Relaxed structures from a DFT study of the reaction Al (adatom) + Ga (top layer) → Al (top layer) + Ga (adatom) (an adatom's exchange into the top layer) on clean GaAs(110)

They can include metastable forms and reference structures, such as a clean host or a free molecule. Learned potentials proposed many of the starting structures, and made any amorphous part.

A slab (AlAs30Ga30H12, net moment 1 μB), relaxed in r2SCAN+rVV10 with the first 24 atoms held:
73
Lattice="11.9806 0 0 0 11.2954 0 0 0 22.5" pbc="T T F"
H 0 0.529 6.033
H 3.994 0.529 6.033
H 7.987 0.529 6.033
H 1.997 3.73 6
H 5.99 3.73 6
H 9.984 3.73 6
H 0 6.176 6.033
H 3.994 6.176 6.033
H 7.987 6.176 6.033
H 1.997 9.378 6
H 5.99 9.378 6
H 9.984 9.378 6
As 0 1.412 7.282
As 3.994 1.412 7.282
As 7.987 1.412 7.282
Ga 1.997 2.824 7.282
Ga 5.99 2.824 7.282
Ga 9.984 2.824 7.282
As 0 7.06 7.282
As 3.994 7.06 7.282
As 7.987 7.06 7.282
Ga 1.997 8.472 7.282
Ga 5.99 8.472 7.282
Ga 9.984 8.472 7.282
Ga 0.001 5.565 9.232
Ga 3.992 5.565 9.232
Ga 7.987 5.576 9.247
Ga 4.005 11.222 9.245
Ga 7.987 11.228 9.248
Ga 11.97 11.222 9.245
As 1.997 4.153 9.284
As 5.995 4.156 9.301
As 9.979 4.156 9.301
As 1.997 9.824 9.28
As 5.997 9.808 9.295
As 9.977 9.808 9.295
Ga 1.997 2.7 11.228
As 0 6.987 11.238
As 3.993 6.987 11.238
Ga 1.996 8.412 11.247
As 4.005 1.303 11.274
As 7.987 1.287 11.297
As 11.969 1.303 11.274
Ga 5.996 2.727 11.273
Ga 9.978 2.727 11.273
As 7.987 6.971 11.278
Ga 5.991 8.399 11.275
Ga 9.983 8.399 11.275
As 1.997 4.097 13.192
Ga 0.045 5.542 13.221
Ga 3.949 5.542 13.221
As 1.997 9.899 13.222
As 5.979 4.159 13.271
As 9.996 4.159 13.271
Ga 7.988 5.554 13.308
As 5.951 9.805 13.302
As 10.024 9.805 13.302
Ga 0.009 0.038 13.412
Ga 3.987 0.037 13.413
Ga 7.988 11.198 13.379
Ga 6.032 7.929 14.828
Ga 9.94 7.93 14.827
Ga 1.996 8.08 14.75
Ga 5.968 2.328 14.867
Ga 10.005 2.328 14.867
Ga 1.996 2.78 15.29
As 0.081 6.778 15.405
As 3.912 6.777 15.405
As 0.049 1.24 15.542
As 3.944 1.24 15.543
As 7.987 1.155 15.498
As 7.987 6.699 15.525
Al 1.998 5.081 16.548

A slab (AlAs30Ga30H12, net moment 1 μB), relaxed in r2SCAN+rVV10 with the first 24 atoms held:
73
Lattice="11.9806 0 0 0 11.2954 0 0 0 22.5" pbc="T T F"
H 0 0.529 6.033
H 3.994 0.529 6.033
H 7.987 0.529 6.033
H 1.997 3.73 6
H 5.99 3.73 6
H 9.984 3.73 6
H 0 6.176 6.033
H 3.994 6.176 6.033
H 7.987 6.176 6.033
H 1.997 9.378 6
H 5.99 9.378 6
H 9.984 9.378 6
As 0 1.412 7.282
As 3.994 1.412 7.282
As 7.987 1.412 7.282
Ga 1.997 2.824 7.282
Ga 5.99 2.824 7.282
Ga 9.984 2.824 7.282
As 0 7.06 7.282
As 3.994 7.06 7.282
As 7.987 7.06 7.282
Ga 1.997 8.472 7.282
Ga 5.99 8.472 7.282
Ga 9.984 8.472 7.282
Ga 0.002 5.567 9.233
Ga 3.992 5.567 9.234
Ga 7.987 5.574 9.244
Ga 4.002 11.223 9.246
Ga 7.987 11.226 9.247
Ga 11.972 11.223 9.246
As 1.997 4.155 9.285
As 5.993 4.157 9.299
As 9.981 4.157 9.299
As 1.997 9.821 9.284
As 5.995 9.809 9.295
As 9.979 9.809 9.295
Ga 1.996 2.712 11.236
As 0.001 6.982 11.243
As 3.994 6.981 11.244
As 4.001 1.308 11.274
As 7.986 1.295 11.289
As 11.972 1.308 11.274
Ga 5.994 2.73 11.27
Ga 9.98 2.731 11.27
As 7.987 6.97 11.275
Ga 1.997 8.407 11.251
Ga 5.991 8.396 11.27
Ga 9.984 8.396 11.271
As 1.998 4.122 13.206
Ga 0.033 5.559 13.249
As 1.997 9.88 13.234
As 5.983 4.164 13.267
As 9.992 4.164 13.268
Ga 3.963 5.56 13.25
Ga 7.988 5.567 13.312
As 5.958 9.809 13.288
As 10.015 9.81 13.288
Ga 0.008 0.016 13.395
Ga 3.986 0.016 13.395
Ga 7.983 11.209 13.365
Ga 6.017 7.951 14.831
Ga 9.947 7.955 14.834
Ga 1.997 8.057 14.77
Ga 5.978 2.333 14.858
Ga 9.999 2.333 14.859
Al 2 2.669 15.18
As 0.053 6.791 15.42
As 3.936 6.784 15.424
As 0.027 1.211 15.531
As 3.969 1.21 15.531
As 7.988 1.154 15.495
As 7.984 6.73 15.515
Ga 1.985 4.993 16.683
